Relaxed structures: Al0.625Ga0.375As0.3125Sb0.6875/In0.625Al0.25Ga0.125As on InP(001)

Each layer is strained to the substrate's lattice, and an alloy is one quasirandom cell.

A superlattice of the two layers (Al22As30Ga13In13Sb18), relaxed in r2SCAN:
96
Lattice="8.3226 0 0 0 8.3226 0 0 0 36.1679" pbc="T T T"
Al 8.309 8.306 0.6
Ga 4.18 0.013 0.689
Ga 4.192 4.146 0.708
Ga 8.292 4.179 0.66
Sb 2.052 0.026 2.23
Sb 2.056 4.131 2.207
Sb 6.278 0.007 2.27
Sb 6.268 4.155 2.302
Al 2.066 6.219 3.77
Al 1.97 2.101 3.87
Al 6.369 2.073 3.917
Al 6.259 6.252 3.861
As 0.031 2.105 5.407
Sb 4.149 2.096 5.36
Sb 0.036 6.225 5.436
Sb 4.13 6.221 5.384
Al 4.045 0.005 6.925
Al 0.11 0.118 6.874
Al 0.013 4.051 6.961
Ga 4.156 4.15 6.979
As 2.076 0.042 8.372
Sb 6.242 0.027 8.357
As 2.092 4.128 8.363
As 6.235 4.114 8.354
Ga 2.076 6.239 9.704
Al 2.174 2.09 9.793
Ga 6.249 6.137 9.767
Al 6.135 2.178 9.882
Sb 0.019 2.1 11.313
As 4.131 2.094 11.308
Sb 0.017 6.232 11.313
Sb 4.146 6.235 11.323
Ga 4.158 0.122 12.813
Ga 4.127 4.047 12.804
Al 0.001 0.012 12.89
Ga 0.036 4.163 12.878
Sb 2.094 4.122 14.445
Sb 6.231 4.114 14.37
Sb 2.097 0.056 14.47
Sb 6.222 0.068 14.457
Al 6.202 6.216 15.924
Al 2.121 6.231 15.987
Al 1.97 2.113 16.137
Al 6.346 2.134 16.113
Sb 8.298 6.151 17.494
Sb 4.164 2.168 17.605
As 8.313 2.184 17.606
Sb 4.188 6.16 17.586
In 8.294 0.048 19.148
Al 8.304 4.105 19.163
Ga 4.182 4.168 19.268
In 4.193 8.316 19.278
As 6.272 4.143 20.648
As 2.057 4.225 20.565
As 2.047 8.246 20.728
As 6.282 0.014 20.824
Al 6.251 2.11 22.116
Ga 2.055 6.203 22.065
Al 6.264 6.209 22.071
In 2.074 2.113 22.154
As 4.164 6.225 23.402
As 8.317 6.222 23.45
As 4.283 2.084 23.566
As 8.201 2.086 23.587
In 4.201 4.207 25.073
In 8.283 4.199 25.098
In 4.199 8.267 25.081
In 8.283 8.274 25.104
As 2.086 4.162 26.585
As 2.086 8.321 26.633
As 6.235 4.274 26.707
As 6.234 8.209 26.755
In 2.082 2.111 28.187
In 6.241 2.109 28.189
In 2.081 6.213 28.186
Al 6.241 6.21 28.187
As 4.27 6.149 29.648
As 8.211 6.141 29.648
As 0.002 2.174 29.778
As 4.161 2.175 29.773
Ga 4.198 4.205 31.164
Al 8.29 4.204 31.165
In 4.201 8.284 31.174
In 8.283 8.276 31.179
As 2.085 4.286 32.491
As 6.241 4.173 32.613
As 2.086 8.201 32.679
As 6.237 8.318 32.802
In 2.08 2.13 34.009
Al 6.237 2.123 34.045
Ga 2.101 6.193 34.069
Al 6.228 6.205 34.067
As 8.319 6.212 35.413
As 4.251 2.099 35.492
As 8.226 2.107 35.478
As 4.171 6.218 35.48
